Relaxed structures from a DFT study of a free-standing (001) film of 6 cation layers cut from polar orthorhombic (Pca21) HfO2; polar axis c, 1×2 cell, with 1 × (F⁻ added on the positive face and O replaced by F on the negative face) per 52 Å² cell

They can include metastable forms, forms that only their symmetry keeps from distorting, and reference structures, such as a clean host or a free molecule. Many lattices were held, and may come from another functional. Learned potentials proposed many of the starting structures, and made any amorphous part.

A film (2 F, 24 Hf and 47 O atoms), relaxed in r2SCAN+rVV10:
73
Lattice="5.0147 0 0 0 10.4495 0 0 0 29.1" pbc="T T F"
O 2.725 3.724 7.032
F 2.568 6.814 6.983
O 0.002 1.285 7.263
O 0.024 5.956 7.47
O 0.219 8.853 7.643
Hf 1.713 5.099 8.015
Hf 3.9 2.629 8.181
Hf 4.057 7.432 8.245
Hf 0.933 0.039 8.479
O 0.374 3.852 8.997
O 2.485 1.322 9.116
O 2.681 9.102 9.315
O 2.476 6.388 9.473
O 2.847 3.877 9.639
O 4.925 1.466 9.814
O 4.874 6.811 10.116
O 0.282 9.55 10.226
Hf 1.321 2.806 10.545
Hf 3.579 0.126 10.647
Hf 1.493 7.942 10.672
Hf 3.688 5.274 10.944
O 2.252 1.371 11.775
O 4.811 3.495 11.777
O 2.388 6.585 12.004
O 2.758 9.181 11.954
O 2.307 3.993 12.059
O 4.621 0.736 12.473
O 0.451 8.436 12.574
O 4.633 5.88 12.686
Hf 3.571 2.46 13.147
Hf 1.28 10.263 13.18
Hf 3.746 7.712 13.306
Hf 1.354 5.198 13.424
O 2.292 1.242 14.355
O 2.672 3.85 14.507
O 2.741 9.111 14.524
O 2.382 6.502 14.559
O 4.682 1.983 14.845
O 0.35 9.806 14.963
O 0.303 4.557 15.055
O 4.749 7.15 15.057
Hf 3.674 0.244 15.699
Hf 1.301 2.816 15.766
Hf 1.372 8.077 15.807
Hf 3.689 5.493 15.92
O 2.41 1.502 16.889
O 2.656 4.093 17.032
O 2.32 6.737 17.067
O 2.708 9.361 17.148
O 4.787 0.876 17.36
O 0.277 8.575 17.412
O 0.297 3.426 17.5
O 4.627 6.068 17.703
Hf 3.686 2.474 18.247
Hf 1.292 5.135 18.338
Hf 1.248 10.31 18.285
Hf 3.689 7.863 18.545
O 2.29 1.304 19.371
O 2.677 3.835 19.473
O 2.31 6.43 19.541
O 4.811 9.554 19.532
O 2.348 9.181 19.904
O 4.704 1.839 20.148
O 0.231 4.474 20.115
O 4.563 7.113 20.347
Hf 3.49 5.293 20.74
Hf 1.507 2.758 20.833
Hf 3.599 0.276 20.896
Hf 0.831 8.4 21.081
O 2.229 1.258 21.919
O 2.466 4.166 21.949
F 2.065 7.232 22.117
O 4.737 9.616 22.107

A film (2 F, 24 Hf and 47 O atoms), relaxed in r2SCAN+rVV10:
73
Lattice="5.0147 0 0 0 10.4495 0 0 0 29.1" pbc="T T F"
F 2.557 9.503 6.987
O 2.421 6.415 7.124
O 0.003 4.115 7.355
O 0.084 8.633 7.449
O 4.85 1.174 7.61
Hf 3.423 7.821 8.077
Hf 1.024 10.184 8.182
Hf 1.173 5.397 8.291
Hf 4.099 2.773 8.496
O 2.539 4.034 9.175
O 2.348 1.358 9.285
O 4.833 6.759 9.331
O 2.54 9.105 9.441
O 2.33 6.607 9.652
O 0.122 4.236 9.902
O 0.168 9.603 10.015
O 4.712 1.847 10.22
Hf 3.538 0.181 10.672
Hf 1.436 2.796 10.689
Hf 3.669 5.459 10.682
Hf 1.288 7.991 10.806
O 2.743 4.008 11.846
O 2.269 1.372 11.924
O 2.636 9.205 11.947
O 2.404 6.614 12.064
O 4.872 6.059 12.196
O 4.602 0.63 12.518
O 0.399 3.331 12.522
O 0.317 8.54 12.534
Hf 3.725 2.408 13.215
Hf 1.37 5.053 13.263
Hf 3.687 7.671 13.317
Hf 1.288 10.291 13.268
O 2.34 1.201 14.444
O 2.714 3.81 14.422
O 2.387 6.397 14.537
O 2.723 9.041 14.529
O 4.769 7.061 14.946
O 4.704 1.881 14.956
O 0.336 4.538 14.991
O 0.354 9.735 15.018
Hf 1.357 2.783 15.722
Hf 3.674 0.16 15.769
Hf 1.364 7.972 15.802
Hf 3.699 5.413 15.872
O 2.383 1.441 16.926
O 2.663 4.024 16.988
O 2.338 6.662 17.052
O 2.693 9.267 17.16
O 4.745 0.762 17.446
O 0.29 3.344 17.45
O 0.259 8.481 17.395
O 4.64 5.993 17.658
Hf 3.698 2.395 18.256
Hf 1.281 5.039 18.309
Hf 1.248 10.218 18.305
Hf 3.686 7.764 18.535
O 2.294 1.206 19.388
O 2.65 3.74 19.452
O 2.302 6.331 19.517
O 4.813 9.441 19.542
O 2.344 9.083 19.913
O 0.204 4.368 20.069
O 4.699 1.743 20.168
O 4.558 7.004 20.336
Hf 3.472 5.197 20.723
Hf 1.501 2.651 20.829
Hf 3.594 0.174 20.905
Hf 0.823 8.291 21.079
O 2.227 1.16 21.927
O 2.45 4.07 21.933
F 2.073 7.104 22.088
O 4.732 9.503 22.113

A film (2 F, 24 Hf and 47 O atoms), relaxed in r2SCAN+rVV10:
73
Lattice="5.0147 0 0 0 10.4495 0 0 0 29.2" pbc="T T F"
F 2.544 9.472 7.005
O 2.403 6.381 7.147
O 5.003 4.081 7.39
O 0.071 8.605 7.469
O 4.843 1.152 7.647
Hf 3.409 7.789 8.096
Hf 1.011 10.152 8.204
Hf 1.16 5.365 8.321
Hf 4.093 2.745 8.544
O 2.532 4.006 9.223
O 2.341 1.328 9.343
O 4.816 6.723 9.349
O 2.531 9.081 9.456
O 2.317 6.579 9.672
O 0.113 4.202 9.937
O 0.151 9.583 10.031
O 4.708 1.813 10.266
Hf 3.529 0.156 10.714
Hf 1.427 2.764 10.738
Hf 3.649 5.428 10.708
Hf 1.285 7.972 10.821
O 2.723 3.99 11.905
O 2.26 1.354 12.002
O 2.605 9.194 11.955
O 2.401 6.596 12.085
O 4.868 6.02 12.216
O 0.37 3.291 12.538
O 0.283 8.531 12.515
O 4.572 0.608 12.599
Hf 3.723 2.396 13.286
Hf 1.334 5.019 13.295
Hf 3.699 7.633 13.341
Hf 1.273 10.251 13.306
O 2.691 3.774 14.497
O 2.671 8.992 14.489
O 2.259 1.191 14.577
O 2.341 6.365 14.561
O 4.777 7.008 14.944
O 4.668 1.872 15.048
O 0.289 4.422 14.968
O 0.276 9.617 15.006
Hf 3.666 0.111 15.75
Hf 1.341 2.766 15.837
Hf 3.663 5.334 15.824
Hf 1.4 7.958 15.851
O 2.443 4.187 17.03
O 2.687 6.844 16.992
O 2.51 9.435 16.959
O 2.312 1.464 17.259
O 4.747 0.506 17.421
O 4.958 5.808 17.402
O 0.156 3.225 17.565
O 0.389 8.462 17.636
Hf 3.989 7.347 18.44
Hf 3.799 2.115 18.454
Hf 1.326 10.158 18.46
Hf 1.161 4.755 18.587
O 2.62 3.462 19.535
O 2.592 6.009 19.486
O 2.828 8.672 19.468
O 0.181 1.209 19.657
O 2.658 0.887 20.037
O 0.117 6.431 20.002
O 0.459 9.143 20.304
O 0.224 3.853 20.359
Hf 1.754 7.52 20.733
Hf 3.496 4.812 20.972
Hf 1.404 2.305 21.055
Hf 4.181 10.403 21.066
O 2.715 6.355 21.985
F 2.84 9.16 22.011
O 2.698 3.391 22.086
O 0.251 1.109 22.195
